Relaxed point defects in LaYLi6As4 (P-3m1)

Each is one defect in a periodic cell, named by the atoms that it adds and removes. Nearby atoms may have rearranged, and its site needn't be the most stable one. Unless it was free, the lattice is the bulk crystal's, which may come from another functional.

One As vacancy (As27La7Li42Y7, charge +3), loosely relaxed in r2SCAN:
83
Lattice="-8.5694 -7.4213 0 -10.7117 3.7106 0 0 0 -13.8507" pbc="T T T"
La -10.718 -3.703 -13.827
La -6.41 -3.697 -13.83
La -10.715 3.694 -13.824
As -12.856 -4.957 -11.991
As -8.572 -4.951 -11.977
As -15.008 -1.251 -11.995
As -10.702 -1.245 -11.999
As -6.432 -1.24 -11.991
As -2.146 -1.23 -11.997
As -8.57 2.477 -11.992
Li -10.713 -6.187 -11.276
Li -17.138 -2.472 -11.274
Li -12.849 -2.47 -11.314
Li -8.572 -2.472 -11.276
Li -4.286 -2.479 -11.315
Li -10.718 1.238 -11.315
Li -6.431 1.239 -11.298
Li -8.551 -7.392 -10.384
Li -14.966 -3.727 -10.378
Li -10.691 -3.735 -10.387
Li -6.458 -3.717 -10.383
Li -12.86 0 -10.356
Li -8.566 0.039 -10.368
Li -4.324 -0.014 -10.379
Li -10.689 -1.258 -9.359
Li -15.018 -1.242 -9.358
Li -2.129 -1.214 -9.361
Li -12.856 -4.964 -9.333
Li -6.435 -1.228 -9.333
Li -8.545 2.483 -9.332
Li -8.565 -4.948 -9.244
As -12.888 -2.444 -8.663
As -4.232 -2.447 -8.662
As -10.698 1.194 -8.658
As -6.422 1.241 -8.611
As -10.666 -6.16 -8.528
As -8.559 -2.516 -8.529
As -17.172 -2.445 -8.529
Y -10.933 -3.586 -7.057
Y -6.199 -3.578 -7.051
Y -10.706 3.466 -7.051
Y -15.051 -3.712 -6.936
Y -8.53 -0.05 -6.934
Y -12.848 -0.004 -6.938
Y -4.259 0.053 -6.943
As -12.839 -4.929 -5.256
As -10.733 -1.301 -5.261
As -15.032 -1.199 -5.258
As -2.087 -1.225 -5.266
As -8.598 2.474 -5.256
As -6.415 -1.276 -5.245
Li -12.907 -2.457 -4.551
Li -4.229 -2.442 -4.55
Li -6.425 1.234 -4.566
Li -10.841 -6.263 -4.498
Li -17.013 -2.545 -4.5
Li -8.569 -2.336 -4.492
Li -10.699 1.181 -4.547
Li -14.929 -3.765 -3.474
Li -12.845 -0.009 -3.493
Li -4.362 -0.04 -3.473
Li -8.546 0.078 -3.455
Li -10.874 -3.623 -3.371
Li -6.244 -3.62 -3.392
Li -10.712 3.526 -3.37
Li -12.859 -4.978 -2.554
Li -14.964 -1.256 -2.565
Li -2.164 -1.257 -2.568
Li -10.705 -1.211 -2.561
Li -8.542 2.478 -2.553
Li -6.44 -1.226 -2.543
Li -8.562 -4.945 -2.356
As -10.677 -6.17 -1.946
As -17.158 -2.455 -1.942
As -12.848 -2.478 -1.867
As -8.57 -2.501 -1.923
As -4.282 -2.471 -1.866
As -10.7 1.241 -1.867
As -6.423 1.238 -1.875
La -14.988 -3.708 -0.007
La -12.855 0 -0.006
La -8.563 -0.007 -0.001
La -4.284 -0.008 -0.004

One As vacancy (As27La7Li42Y7, charge +1), loosely relaxed in r2SCAN:
83
Lattice="-8.5694 -7.4213 0 -10.7117 3.7106 0 0 0 -13.8507" pbc="T T T"
La -12.855 0.012 -13.846
As -8.571 -4.951 -11.968
As -12.853 -4.949 -11.984
As -15.005 -1.24 -11.985
As -10.705 -1.243 -11.989
As -6.431 -1.24 -11.985
As -2.142 -1.237 -11.981
As -8.57 2.469 -11.985
Li -10.713 -6.186 -11.265
Li -17.137 -2.477 -11.274
Li -12.852 -2.47 -11.297
Li -8.57 -2.468 -11.272
Li -4.288 -2.475 -11.297
Li -10.715 1.24 -11.297
Li -6.427 1.239 -11.292
Li -8.56 -7.408 -10.358
Li -10.697 -3.719 -10.371
Li -6.445 -3.718 -10.372
Li -8.564 0.03 -10.361
Li -4.322 -0.01 -10.354
Li -14.975 -3.73 -10.348
Li -12.86 0.004 -10.341
Li -12.85 -4.959 -9.31
Li -8.564 -4.949 -9.252
Li -15.004 -1.243 -9.323
Li -10.695 -1.241 -9.326
Li -6.437 -1.233 -9.311
Li -2.143 -1.224 -9.324
Li -8.554 2.479 -9.312
As -17.153 -2.462 -8.557
As -12.865 -2.458 -8.619
As -8.565 -2.495 -8.559
As -4.266 -2.462 -8.615
As -10.705 1.225 -8.619
As -6.421 1.238 -8.609
As -10.68 -6.172 -8.545
Y -10.83 -3.637 -6.991
Y -6.3 -3.635 -6.994
Y -10.703 3.577 -6.982
Y -15.028 -3.718 -6.918
Y -12.845 0.001 -6.921
Y -8.552 -0.03 -6.918
Y -4.267 0.029 -6.927
As -12.833 -4.955 -5.241
As -10.725 -1.275 -5.24
As -6.422 -1.268 -5.237
As -15.031 -1.218 -5.24
As -2.116 -1.218 -5.245
As -8.574 2.477 -5.241
Li -10.632 -6.142 -4.581
Li -8.57 -2.555 -4.567
Li -12.898 -2.464 -4.555
Li -4.246 -2.45 -4.554
Li -17.207 -2.443 -4.573
Li -10.699 1.202 -4.548
Li -6.425 1.224 -4.544
Li -4.245 0.028 -3.551
Li -15.027 -3.71 -3.527
Li -10.821 -3.643 -3.458
Li -6.305 -3.648 -3.476
Li -12.845 -0.006 -3.499
Li -8.554 -0.044 -3.511
Li -10.706 3.581 -3.435
Li -12.865 -4.956 -2.567
Li -8.563 -4.948 -2.585
Li -14.981 -1.252 -2.564
Li -10.705 -1.226 -2.56
Li -6.406 -1.224 -2.566
Li -2.155 -1.244 -2.562
Li -8.553 2.451 -2.563
As -10.69 -6.172 -1.898
As -17.149 -2.471 -1.897
As -12.845 -2.475 -1.863
As -8.562 -2.487 -1.901
As -4.279 -2.478 -1.859
As -10.709 1.241 -1.864
As -6.419 1.237 -1.859
La -8.571 -7.412 0.001
La -15.009 -3.713 -0.008
La -10.692 -3.725 0.001
La -6.432 -3.718 -0.008
La -8.566 -0.002 -0.006
La -4.273 0 -0.007

One As vacancy (As27La7Li42Y7, charge +2, atomic moments summing to 0.3 μB), loosely relaxed in r2SCAN:
83
Lattice="-8.5694 -7.4213 0 -10.7117 3.7106 0 0 0 -13.8507" pbc="T T T"
La -8.572 -7.41 -13.836
La -10.7 -3.719 -13.837
La -6.434 -3.722 -13.844
La -12.857 -0.001 -13.847
As -12.854 -4.952 -11.99
As -8.571 -4.95 -11.973
As -15.007 -1.243 -11.991
As -10.705 -1.244 -11.993
As -6.43 -1.241 -11.989
As -2.142 -1.234 -11.992
As -8.57 2.472 -11.988
Li -10.713 -6.186 -11.27
Li -17.137 -2.475 -11.274
Li -12.852 -2.47 -11.302
Li -8.57 -2.47 -11.275
Li -4.285 -2.476 -11.304
Li -10.717 1.238 -11.303
Li -6.428 1.239 -11.292
Li -8.556 -7.401 -10.373
Li -14.972 -3.729 -10.361
Li -10.694 -3.726 -10.382
Li -6.451 -3.718 -10.381
Li -8.565 0.036 -10.363
Li -4.322 -0.011 -10.365
Li -12.861 0.003 -10.345
Li -12.853 -4.961 -9.323
Li -8.565 -4.949 -9.252
Li -15.009 -1.243 -9.34
Li -10.693 -1.247 -9.341
Li -6.437 -1.231 -9.322
Li -2.138 -1.219 -9.342
Li -8.55 2.481 -9.32
As -12.872 -2.454 -8.635
As -4.254 -2.456 -8.633
As -10.703 1.215 -8.634
As -6.421 1.239 -8.606
As -10.673 -6.165 -8.542
As -17.162 -2.453 -8.547
As -8.563 -2.507 -8.549
Y -10.883 -3.619 -7.019
Y -6.252 -3.609 -7.022
Y -10.704 3.522 -7.015
Y -15.036 -3.71 -6.93
Y -12.848 -0.002 -6.94
Y -8.547 -0.037 -6.93
Y -4.26 0.04 -6.938
As -2.103 -1.226 -5.253
As -12.839 -4.945 -5.247
As -10.73 -1.284 -5.248
As -6.42 -1.269 -5.24
As -15.03 -1.208 -5.249
As -8.583 2.475 -5.247
Li -12.904 -2.462 -4.552
Li -4.239 -2.445 -4.552
Li -6.426 1.229 -4.551
Li -10.723 -6.195 -4.542
Li -17.121 -2.486 -4.539
Li -8.569 -2.46 -4.535
Li -10.698 1.19 -4.547
Li -14.99 -3.731 -3.501
Li -12.846 -0.008 -3.491
Li -8.55 0.002 -3.483
Li -4.29 0.003 -3.514
Li -10.854 -3.63 -3.414
Li -6.267 -3.628 -3.432
Li -10.708 3.546 -3.404
Li -12.865 -4.964 -2.561
Li -14.974 -1.254 -2.562
Li -10.705 -1.22 -2.559
Li -6.417 -1.223 -2.556
Li -2.159 -1.25 -2.563
Li -8.547 2.46 -2.558
Li -8.562 -4.947 -2.489
As -10.685 -6.17 -1.918
As -17.152 -2.469 -1.916
As -12.847 -2.476 -1.865
As -8.564 -2.493 -1.913
As -4.279 -2.475 -1.862
As -10.706 1.241 -1.866
As -6.421 1.237 -1.868
La -14.991 -3.703 -0.005
La -8.57 -0.004 -0.001
La -4.273 0.001 -0.004

One Li vacancy (As28La7Li41Y7, charge -1), relaxed in r2SCAN:
83
Lattice="-8.5694 -7.4213 0 -10.7117 3.7106 0 0 0 -13.8507" pbc="T T T"
La -19.275 -3.707 -13.828
La -14.996 -3.717 -13.839
La -10.707 -3.707 -13.833
La -6.429 -3.708 -13.846
La -12.849 -0.002 -13.836
La -8.573 -0.004 -13.846
La -4.285 0.003 -13.845
As -12.825 -4.96 -11.975
As -8.577 -4.892 -12.033
As -15.028 -1.265 -11.976
As -2.2 -1.273 -12.035
As -10.726 -1.206 -11.978
As -6.432 -1.24 -11.991
As -8.519 2.438 -12.034
Li -12.859 -2.47 -11.263
Li -4.306 -2.494 -11.278
Li -8.583 -2.448 -11.279
Li -6.401 1.234 -11.28
Li -10.571 -6.268 -11.213
Li -17.29 -2.559 -11.214
Li -10.712 1.407 -11.215
Li -10.711 -3.751 -10.324
Li -15.043 -3.697 -10.325
Li -6.458 -3.745 -10.333
Li -12.823 0.037 -10.323
Li -8.581 0.041 -10.329
Li -4.244 -0.005 -10.33
Li -8.572 -5.105 -9.371
Li -2.001 -1.153 -9.372
Li -8.704 2.555 -9.371
Li -12.879 -4.943 -9.294
Li -10.7 -1.257 -9.296
Li -14.979 -1.216 -9.297
Li -6.423 -1.238 -9.309
As -10.754 -6.154 -8.566
As -12.848 -2.467 -8.601
As -8.555 -2.501 -8.617
As -17.091 -2.441 -8.57
As -4.251 -2.444 -8.617
As -10.705 1.195 -8.567
As -6.455 1.254 -8.618
Y -8.568 -7.415 -6.953
Y -15.008 -3.704 -6.932
Y -10.706 -3.719 -6.93
Y -6.424 -3.716 -6.94
Y -12.846 0.005 -6.929
Y -8.574 -0.008 -6.94
Y -4.283 0.013 -6.941
As -12.866 -4.95 -5.231
As -8.568 -4.956 -5.241
As -14.998 -1.238 -5.23
As -10.714 -1.247 -5.231
As -6.429 -1.242 -5.245
As -2.147 -1.236 -5.242
As -8.579 2.467 -5.241
Li -10.711 -6.181 -4.557
Li -17.138 -2.477 -4.557
Li -12.855 -2.473 -4.555
Li -8.566 -2.478 -4.559
Li -4.284 -2.471 -4.559
Li -10.715 1.237 -4.557
Li -6.432 1.236 -4.557
Li -14.989 -3.719 -3.526
Li -10.705 -3.706 -3.525
Li -6.418 -3.715 -3.532
Li -12.858 -0.002 -3.526
Li -8.569 -0.008 -3.533
Li -4.283 0.002 -3.532
Li -10.709 3.708 -3.529
Li -8.563 -4.952 -2.569
Li -12.848 -4.95 -2.571
Li -14.993 -1.242 -2.57
Li -10.711 -1.237 -2.571
Li -6.423 -1.24 -2.576
Li -2.139 -1.236 -2.569
Li -8.569 2.468 -2.569
As -10.704 -6.18 -1.859
As -17.131 -2.477 -1.859
As -12.849 -2.472 -1.864
As -8.565 -2.469 -1.874
As -4.28 -2.471 -1.873
As -10.712 1.24 -1.859
As -6.422 1.236 -1.872

One La vacancy (As28La6Li42Y7, charge -3), loosely relaxed in r2SCAN:
83
Lattice="-8.5694 -7.4213 0 -10.7117 3.7106 0 0 0 -13.8507" pbc="T T T"
La -10.684 -3.766 -13.842
La -6.457 -3.751 -13.847
La -15.048 -3.71 -13.844
La -12.824 0.045 -13.844
La -4.237 -0.015 -13.848
La -8.587 0.061 -13.848
Li -10.717 3.704 -12.62
As -12.815 -4.959 -11.975
As -8.572 -4.875 -11.967
As -15.031 -1.268 -11.975
As -2.212 -1.279 -11.962
As -10.73 -1.202 -11.98
As -6.433 -1.239 -12.011
As -8.504 2.433 -11.962
Li -12.859 -2.47 -11.275
Li -4.33 -2.504 -11.284
Li -8.58 -2.421 -11.291
Li -6.377 1.223 -11.287
Li -10.601 -6.246 -11.199
Li -17.257 -2.541 -11.205
Li -10.711 1.367 -11.203
Li -6.505 -3.751 -10.343
Li -15.06 -3.733 -10.345
Li -10.664 -3.743 -10.341
Li -4.222 -0.046 -10.341
Li -12.851 0.071 -10.344
Li -8.552 0.083 -10.343
Li -8.572 -5.107 -9.351
Li -1.999 -1.155 -9.353
Li -8.703 2.555 -9.352
Li -12.868 -4.947 -9.307
Li -14.988 -1.224 -9.308
Li -10.702 -1.245 -9.307
Li -6.424 -1.241 -9.326
As -12.848 -2.467 -8.606
As -8.559 -2.486 -8.617
As -4.27 -2.455 -8.617
As -17.092 -2.442 -8.554
As -10.707 1.191 -8.552
As -6.438 1.241 -8.619
As -10.752 -6.154 -8.549
Y -14.991 -3.714 -6.922
Y -10.709 -3.704 -6.921
Y -6.425 -3.708 -6.929
Y -12.856 -0.002 -6.923
Y -8.568 -0.005 -6.931
Y -4.289 0.002 -6.932
Y -10.711 3.709 -6.924
As -8.573 -4.9 -5.3
As -2.192 -1.269 -5.297
As -8.526 2.441 -5.298
As -12.842 -4.951 -5.225
As -15.009 -1.255 -5.229
As -10.721 -1.227 -5.229
As -6.431 -1.244 -5.235
Li -10.573 -6.267 -4.495
Li -17.283 -2.558 -4.495
Li -12.856 -2.47 -4.529
Li -8.578 -2.47 -4.541
Li -4.289 -2.485 -4.539
Li -6.416 1.238 -4.541
Li -10.709 1.399 -4.496
Li -10.743 -3.784 -3.513
Li -6.41 -3.771 -3.512
Li -15.041 -3.655 -3.515
Li -12.777 0.018 -3.514
Li -8.617 0.009 -3.514
Li -4.239 0.037 -3.511
Li -8.567 -5.015 -2.646
Li -12.896 -4.933 -2.556
Li -10.703 -1.285 -2.553
Li -14.955 -1.212 -2.558
Li -6.421 -1.241 -2.564
Li -2.08 -1.201 -2.645
Li -8.625 2.502 -2.649
As -10.765 -6.145 -1.888
As -8.555 -2.498 -1.864
As -4.258 -2.45 -1.87
As -17.077 -2.442 -1.891
As -10.712 1.174 -1.886
As -6.452 1.244 -1.872
As -12.847 -2.473 -1.834
Li -8.564 -7.416 -1.56

One Y vacancy (As28La7Li42Y6, charge -3), relaxed in r2SCAN:
83
Lattice="-8.5694 -7.4213 0 -10.7117 3.7106 0 0 0 -13.8507" pbc="T T T"
La -14.993 -3.716 -13.839
La -10.72 -3.713 -13.842
La -12.856 -0.001 -13.839
As -6.435 -1.241 -12.057
As -12.84 -4.947 -12.039
As -8.578 -4.937 -12.028
As -15.023 -1.264 -12.041
As -10.72 -1.218 -12.036
As -2.155 -1.244 -12.024
As -8.559 2.46 -12.028
Li -10.697 -6.189 -11.346
Li -17.184 -2.5 -11.329
Li -4.403 -2.545 -11.306
Li -8.575 -2.35 -11.311
Li -6.313 1.174 -11.304
Li -10.711 1.269 -11.339
Li -12.857 -2.462 -11.232
Li -10.318 -3.964 -10.158
Li -6.895 -4.005 -10.154
Li -15.407 -3.913 -10.176
Li -8.591 0.487 -10.178
Li -3.767 -0.27 -10.135
Li -12.828 0.558 -10.125
Li -0.058 -0.008 -10.029
Li -6.418 -1.237 -9.463
Li -12.912 -4.938 -9.441
Li -10.707 -1.282 -9.43
Li -14.95 -1.191 -9.437
As -10.862 -6.094 -8.583
As -8.542 -2.555 -8.622
As -12.843 -2.47 -8.615
As -16.993 -2.39 -8.584
As -4.209 -2.407 -8.619
As -10.721 1.08 -8.584
As -6.517 1.279 -8.628
Li -8.89 2.655 -8.082
Li -8.577 -5.369 -8.004
Li -1.739 -0.995 -7.915
Y -14.826 -3.727 -6.92
Y -10.785 -3.565 -6.916
Y -6.335 -3.565 -6.949
Y -12.951 -0.138 -6.913
Y -8.493 -0.147 -6.943
Y -4.457 0.007 -6.94
Li -17.531 -2.707 -5.927
Li -10.402 -6.363 -5.761
Li -10.705 1.643 -5.828
As -8.564 -4.793 -5.275
As -2.289 -1.323 -5.273
As -8.42 2.385 -5.276
As -12.765 -4.987 -5.234
As -15.073 -1.305 -5.243
As -10.744 -1.157 -5.237
As -6.439 -1.241 -5.245
Li -12.866 -2.475 -4.398
Li -4.333 -2.52 -4.425
Li -8.575 -2.429 -4.432
Li -6.369 1.227 -4.423
Li -19.225 -3.694 -3.83
Li -6.455 -4.261 -3.733
Li -10.692 -4.192 -3.678
Li -15.508 -3.446 -3.722
Li -8.953 0.246 -3.698
Li -3.881 0.198 -3.682
Li -12.402 0.285 -3.698
Li -12.968 -4.887 -2.557
Li -6.425 -1.25 -2.63
Li -14.882 -1.168 -2.554
Li -8.572 -4.979 -2.52
Li -10.708 -1.36 -2.549
Li -2.097 -1.21 -2.533
Li -8.588 2.477 -2.518
As -10.724 -6.171 -1.834
As -17.128 -2.468 -1.837
As -12.848 -2.471 -1.805
As -8.563 -2.493 -1.826
As -4.259 -2.449 -1.823
As -10.705 1.223 -1.833
As -6.443 1.236 -1.825
La -6.427 -3.708 -0.021
La -8.568 -0.002 -0.02
La -4.282 0.006 -0.018
La -0.005 -0.001 -0.005

One interstitial As atom (As29La7Li42Y7, charge +1), loosely relaxed in r2SCAN:
85
Lattice="-8.5694 -7.4213 0 -10.7117 3.7106 0 0 0 -13.8507" pbc="T T T"
La -15.007 -3.722 -13.831
La -4.276 0.001 -13.843
As -12.855 -4.945 -11.981
As -8.577 -4.948 -11.978
As -6.447 -1.257 -12.038
As -15.012 -1.228 -12.041
As -10.73 -1.23 -11.983
As -2.135 -1.234 -11.993
As -8.575 2.466 -11.99
Li -10.728 -6.188 -11.284
Li -17.127 -2.479 -11.334
Li -12.877 -2.457 -11.308
Li -8.595 -2.461 -11.312
Li -4.299 -2.468 -11.332
Li -10.695 1.25 -11.298
Li -6.43 1.224 -11.343
Li -8.588 -7.401 -10.38
Li -10.7 -3.739 -10.363
Li -6.512 -3.737 -10.415
Li -8.561 -0.008 -10.356
Li -12.795 0.076 -10.375
Li -14.999 -3.708 -10.284
Li -4.313 -0.037 -10.334
Li -14.993 -1.102 -9.486
Li -6.449 -1.305 -9.409
Li -12.854 -4.991 -9.34
Li -8.6 -4.926 -9.296
Li -10.709 -1.219 -9.324
Li -2.121 -1.182 -9.348
Li -8.581 2.452 -9.335
As -6.437 1.072 -8.758
As -17.198 -2.472 -8.685
As -4.267 -2.351 -8.693
As -10.695 -6.161 -8.615
As -12.825 -2.501 -8.648
As -8.594 -2.462 -8.638
As -10.714 1.251 -8.619
As -15.029 -1.794 -7.087
Y -6.449 -3.557 -6.961
Y -12.841 0.14 -6.963
Y -8.57 -7.404 -6.941
Y -14.989 -4.401 -6.851
Y -10.718 -3.729 -6.933
Y -8.639 -0.082 -6.925
Y -4.239 -0.06 -6.948
As -8.539 -4.946 -5.27
As -10.762 -1.249 -5.253
As -6.474 -1.209 -5.25
As -12.823 -5.025 -5.182
As -2.125 -1.204 -5.235
As -8.611 2.403 -5.198
As -15.009 -0.981 -4.82
Li -17.102 -2.478 -4.607
Li -12.908 -2.486 -4.596
Li -10.648 -6.175 -4.54
Li -8.597 -2.486 -4.548
Li -4.301 -2.271 -4.477
Li -10.749 1.215 -4.524
Li -6.438 1.172 -4.384
Li -19.23 -3.714 -3.526
Li -10.737 -3.701 -3.51
Li -6.437 -3.683 -3.518
Li -12.884 0.019 -3.488
Li -8.629 -0.033 -3.524
Li -4.2 0.101 -3.466
Li -15.014 -3.672 -3.408
Li -8.567 -4.946 -2.594
Li -10.737 -1.242 -2.572
Li -6.424 -1.214 -2.566
Li -2.123 -1.224 -2.556
Li -12.856 -4.935 -2.517
Li -8.568 2.444 -2.538
Li -15.004 -1.239 -2.342
As -10.702 -6.173 -1.857
As -17.149 -2.493 -1.858
As -8.581 -2.466 -1.881
As -10.715 1.232 -1.862
As -12.848 -2.481 -1.839
As -4.28 -2.443 -1.838
As -6.42 1.246 -1.824
La -10.706 -3.716 -0.006
La -6.447 -3.703 -0.024
La -12.852 0.023 0
La -8.581 0 -0.012
La -10.719 3.702 -0.009

One interstitial As atom (As29La7Li42Y7, charge +3), relaxed in r2SCAN:
85
Lattice="-8.5694 -7.4213 0 -10.7117 3.7106 0 0 0 -13.8507" pbc="T T T"
Li -10.704 1.125 -12.581
As -12.874 -4.966 -12
As -15.005 -1.301 -12.011
As -10.707 -1.253 -12.022
As -6.38 -1.268 -12.007
As -2.15 -1.298 -12.05
As -8.573 2.419 -12.042
As -8.581 -4.859 -11.914
Li -10.803 -6.239 -11.39
Li -17.074 -2.528 -11.385
Li -12.799 -2.475 -11.255
Li -4.293 -2.545 -11.255
Li -6.465 1.202 -11.278
Li -8.555 -2.34 -11.247
Li -10.712 2.367 -10.682
Li -12.566 0.149 -10.47
Li -14.909 -3.71 -10.376
Li -4.394 -0.054 -10.364
Li -8.883 0.178 -10.44
Li -10.474 -3.756 -10.203
Li -6.632 -3.726 -10.203
As -8.575 -6.484 -10.01
Li -12.827 -4.895 -9.363
Li -14.938 -1.125 -9.397
Li -10.738 -1.26 -9.289
Li -6.507 -1.173 -9.339
Li -2.146 -1.174 -9.26
Li -8.544 2.534 -9.254
As -10.64 -6.056 -8.592
As -12.898 -2.44 -8.593
As -8.587 -2.406 -8.571
As -4.285 -2.387 -8.598
As -17.184 -2.344 -8.594
As -6.386 1.28 -8.598
As -10.703 1.203 -8.526
Li -8.566 -4.797 -8.068
Y -14.912 -3.757 -6.895
Y -6.314 -3.54 -6.855
Y -12.88 0.021 -6.922
Y -8.574 0.032 -6.914
Y -4.355 -0.028 -6.885
Y -10.812 -3.515 -6.835
Y -10.708 3.557 -6.784
As -12.849 -4.951 -5.266
As -8.574 -4.926 -5.336
As -15.016 -1.238 -5.277
As -10.73 -1.192 -5.174
As -6.421 -1.195 -5.201
As -2.157 -1.227 -5.207
As -8.562 2.472 -5.204
Li -10.699 -6.152 -4.581
Li -8.572 -2.478 -4.554
Li -17.151 -2.449 -4.59
Li -12.884 -2.467 -4.531
Li -4.274 -2.472 -4.514
Li -10.714 1.242 -4.46
Li -6.415 1.252 -4.526
Li -8.563 -7.395 -3.491
Li -15.044 -3.728 -3.511
Li -10.724 -3.682 -3.497
Li -6.421 -3.722 -3.5
Li -12.848 -0.019 -3.524
Li -8.535 -0.004 -3.54
Li -4.254 -0.001 -3.519
Li -12.852 -4.959 -2.597
Li -8.571 -4.942 -2.626
Li -15.01 -1.264 -2.614
Li -6.405 -1.252 -2.585
Li -2.129 -1.252 -2.533
Li -10.696 -1.227 -2.532
Li -8.578 2.451 -2.531
As -10.703 -6.166 -1.888
As -17.145 -2.468 -1.89
As -12.862 -2.502 -1.901
As -8.551 -2.524 -1.872
As -4.293 -2.502 -1.89
As -6.4 1.226 -1.894
As -10.704 1.229 -1.739
La -8.575 -7.346 -0.083
La -12.965 -0.102 -0.076
La -8.439 -0.101 -0.076
La -15.009 -3.754 -0.028
La -10.768 -3.696 -0.029
La -6.38 -3.704 -0.021
La -4.275 -0.014 -0.027

One interstitial As atom (As29La7Li42Y7, charge -1), loosely relaxed in r2SCAN:
85
Lattice="-8.5694 -7.4213 0 -10.7117 3.7106 0 0 0 -13.8507" pbc="T T T"
La -14.47 -3.725 -13.826
La -4.352 -0.053 -13.84
La -12.854 0.005 -13.847
La -8.576 0.201 -13.807
As -6.449 -1.279 -12.021
As -10.729 -1.227 -11.996
As -12.723 -5.042 -11.871
As -8.625 -4.938 -11.95
As -14.915 -1.265 -11.94
As -2.252 -1.317 -11.86
As -8.537 2.319 -11.649
Li -17.126 -2.548 -11.479
Li -4.367 -2.527 -11.26
Li -8.577 -2.448 -11.306
Li -12.812 -2.494 -11.192
Li -10.769 1.211 -11.219
Li -6.344 1.179 -11.228
Li -10.671 -6.241 -11.146
Li -6.493 -3.817 -10.363
Li -12.933 0.004 -10.356
Li -19.154 -3.752 -10.27
Li -15.052 -3.741 -10.311
Li -10.67 -3.737 -10.347
Li -4.241 -0.06 -10.308
Li -8.557 -0.005 -10.296
Li -12.835 -4.968 -9.256
Li -8.585 -4.963 -9.259
Li -6.422 -1.269 -9.329
Li -15 -1.245 -9.281
Li -10.726 -1.229 -9.307
Li -2.125 -1.252 -9.241
Li -8.546 2.455 -9.127
As -10.703 -6.196 -8.554
As -17.144 -2.455 -8.589
As -12.849 -2.468 -8.594
As -8.57 -2.46 -8.624
As -4.282 -2.47 -8.592
As -10.71 1.233 -8.563
As -6.402 1.21 -8.564
Y -8.572 -7.415 -6.913
Y -14.993 -3.702 -6.937
Y -10.708 -3.685 -6.927
Y -6.438 -3.69 -6.933
Y -12.851 0.001 -6.922
Y -8.564 -0.014 -6.91
Y -4.286 -0.011 -6.916
As -12.864 -4.925 -5.291
As -8.597 -4.91 -5.282
As -14.996 -1.221 -5.286
As -10.714 -1.228 -5.252
As -2.146 -1.233 -5.252
As -8.564 2.466 -5.259
As -6.425 -1.24 -5.221
Li -17.161 -2.442 -4.736
Li -10.731 -6.155 -4.589
Li -12.873 -2.448 -4.607
Li -10.707 1.256 -4.567
Li -6.411 1.262 -4.587
Li -4.268 -2.472 -4.539
Li -8.576 -2.428 -4.515
Li -15.129 -3.659 -3.588
Li -19.215 -3.673 -3.546
Li -6.443 -3.683 -3.548
Li -10.762 -3.638 -3.541
Li -12.768 0.008 -3.495
Li -4.327 0.034 -3.497
Li -8.506 0.134 -3.478
Li -12.899 -4.88 -2.7
Li -2.181 -1.206 -2.653
Li -8.662 -4.878 -2.623
Li -14.933 -1.197 -2.633
Li -10.627 -1.174 -2.585
Li -6.422 -1.25 -2.536
Li -8.58 2.566 -2.347
As -17.173 -2.293 -2.219
As -10.848 -6.079 -1.972
As -12.742 -2.385 -1.985
As -6.375 1.239 -1.893
As -10.787 1.276 -1.903
As -4.266 -2.473 -1.849
As -8.548 -2.423 -1.823
La -6.424 -3.912 -0.035
As -17.133 -3.67 -0.011
La -10.633 -3.649 0
La -0.529 0.012 -0.004

One interstitial As atom (As29La7Li42Y7, charge +2, atomic moments summing to 0.6 μB), loosely relaxed in r2SCAN:
85
Lattice="-8.5694 -7.4213 0 -10.7117 3.7106 0 0 0 -13.8507" pbc="T T T"
Li -10.711 1.127 -12.391
As -8.576 -4.844 -12.059
As -12.864 -4.974 -12.002
As -15.011 -1.309 -12.015
As -10.711 -1.259 -12.031
As -6.386 -1.259 -12.021
As -2.157 -1.308 -12.049
As -8.573 2.406 -12.049
Li -10.778 -6.268 -11.391
Li -17.1 -2.558 -11.392
Li -4.317 -2.557 -11.251
Li -8.555 -2.342 -11.291
Li -6.462 1.202 -11.284
Li -12.786 -2.489 -11.246
Li -10.712 2.595 -10.637
Li -14.928 -3.7 -10.359
Li -12.564 0.169 -10.45
Li -8.886 0.197 -10.433
Li -4.382 -0.041 -10.348
Li -10.378 -3.853 -10.174
Li -6.721 -3.824 -10.179
As -8.578 -6.252 -9.964
Li -12.841 -4.891 -9.359
Li -6.503 -1.2 -9.358
Li -14.934 -1.125 -9.391
Li -10.729 -1.29 -9.307
Li -2.15 -1.156 -9.257
Li -8.543 2.55 -9.251
As -12.892 -2.438 -8.588
As -8.581 -2.438 -8.581
As -4.274 -2.39 -8.598
As -10.702 1.203 -8.561
As -6.402 1.272 -8.607
As -10.738 -6.08 -8.54
As -17.084 -2.366 -8.541
Li -8.564 -4.816 -8.016
Y -14.934 -3.736 -6.9
Y -6.288 -3.554 -6.852
Y -12.869 0.018 -6.932
Y -8.565 0.014 -6.936
Y -4.354 -0.008 -6.891
Y -10.835 -3.545 -6.839
Y -10.702 3.549 -6.815
As -8.572 -4.937 -5.332
As -14.997 -1.225 -5.252
As -12.863 -4.946 -5.244
As -10.729 -1.198 -5.192
As -6.425 -1.202 -5.214
As -2.147 -1.23 -5.218
As -8.568 2.461 -5.216
Li -10.7 -6.157 -4.592
Li -17.143 -2.453 -4.598
Li -8.571 -2.485 -4.572
Li -12.88 -2.465 -4.52
Li -4.27 -2.46 -4.512
Li -10.713 1.235 -4.474
Li -6.423 1.247 -4.528
Li -8.56 -7.394 -3.52
Li -15.032 -3.73 -3.505
Li -10.715 -3.694 -3.501
Li -6.424 -3.721 -3.511
Li -12.857 -0.017 -3.531
Li -8.542 -0.025 -3.545
Li -4.254 0.013 -3.513
Li -12.854 -4.957 -2.594
Li -8.567 -4.947 -2.624
Li -15.009 -1.258 -2.61
Li -6.405 -1.251 -2.593
Li -2.128 -1.251 -2.551
Li -10.704 -1.234 -2.548
Li -8.577 2.445 -2.548
As -10.708 -6.175 -1.902
As -17.138 -2.478 -1.9
As -12.868 -2.499 -1.9
As -8.556 -2.513 -1.891
As -4.285 -2.492 -1.893
As -6.402 1.225 -1.893
As -10.71 1.224 -1.772
La -8.567 -7.358 -0.091
La -12.959 -0.088 -0.062
La -8.457 -0.099 -0.083
La -15.008 -3.754 -0.011
La -10.75 -3.701 -0.032
La -6.395 -3.702 -0.023
La -4.275 -0.022 -0.009
